Relaxed point defects in CoHfSc2O6 (Ibca)

Each is one defect in a periodic cell, named by the atoms that it adds and removes. Nearby atoms may have rearranged, and its site needn't be the most stable one. Unless it was free, the lattice is the bulk crystal's, which may come from another functional.

One O vacancy (Co8Hf8O47Sc16), relaxed in r2SCAN+rVV10+U:
79
Lattice="-9.774 0 0 -9.774 -9.7962 0 -19.5479 0 9.8118" pbc="T T T"
Sc -12.217 -9.447 0.001
Sc -7.323 -5.245 0
Sc -7.322 -0.339 0.009
Sc -9.77 -2.445 0.347
Sc -14.673 -7.354 0.357
O -8.282 -3.729 1.049
O -16.142 -8.637 1.052
O -13.167 -6.063 1.057
O -11.257 -1.159 1.058
O -10.785 -8.33 1.168
O -8.76 -6.357 1.171
O -13.642 -3.435 1.168
O -5.904 -1.473 1.17
O -13.5 -8.765 1.513
O -15.815 -5.92 1.511
O -10.938 -3.864 1.516
O -8.609 -1.033 1.523
Hf -15.027 -9.782 2.445
Co -21.986 -7.353 2.449
Hf -19.208 -4.911 2.418
Co -17.098 -2.461 2.45
Co -12.222 -2.442 2.45
Hf -19.894 -9.795 2.452
Hf -14.298 -4.902 2.452
Co -17.155 -7.208 2.584
O -18.397 -8.73 3.405
O -20.662 -5.948 3.405
O -15.811 -3.866 3.396
O -13.505 -1.032 3.391
O -25.448 -8.327 3.742
O -23.396 -6.369 3.733
O -18.521 -3.515 3.747
O -10.773 -1.476 3.732
O -21.051 -8.647 3.84
O -13.163 -3.739 3.85
O -16.157 -1.161 3.844
Sc -14.657 -2.444 4.546
Sc -19.57 -7.382 4.572
Sc -26.873 -9.441 4.903
Sc -21.982 -5.249 4.907
Sc -17.087 -4.545 4.912
Sc -12.218 -0.359 4.904
Sc -24.43 -7.351 5.251
Sc -19.539 -2.461 5.254
O -25.932 -6.063 5.947
O -22.941 -8.639 5.96
O -21.029 -3.74 5.963
O -18.055 -1.166 5.957
O -28.3 -8.333 6.08
O -20.572 -6.373 6.084
O -15.673 -3.433 6.071
O -13.643 -1.471 6.075
O -25.589 -8.763 6.42
O -23.278 -5.929 6.413
O -18.378 -3.865 6.424
O -20.699 -1.042 6.415
Co -31.767 -7.351 7.362
Co -26.877 -7.349 7.358
Hf -24.787 -4.899 7.356
Hf -19.894 -4.904 7.357
Co -21.986 -2.452 7.359
Co -26.874 -2.446 7.36
Hf -24.077 0 7.36
Hf -19.189 -0.008 7.359
O -30.476 -8.771 8.297
O -28.159 -5.933 8.301
O -23.276 -3.87 8.296
O -25.59 -1.031 8.299
O -33.19 -8.33 8.642
O -25.45 -6.365 8.636
O -30.334 -3.437 8.643
O -28.302 -1.467 8.645
O -27.83 -8.637 8.752
O -30.806 -6.064 8.756
O -25.921 -3.737 8.751
O -22.942 -1.165 8.756
Sc -29.317 -7.355 9.456
Sc -24.435 -2.449 9.462
Sc -31.768 -4.556 9.804
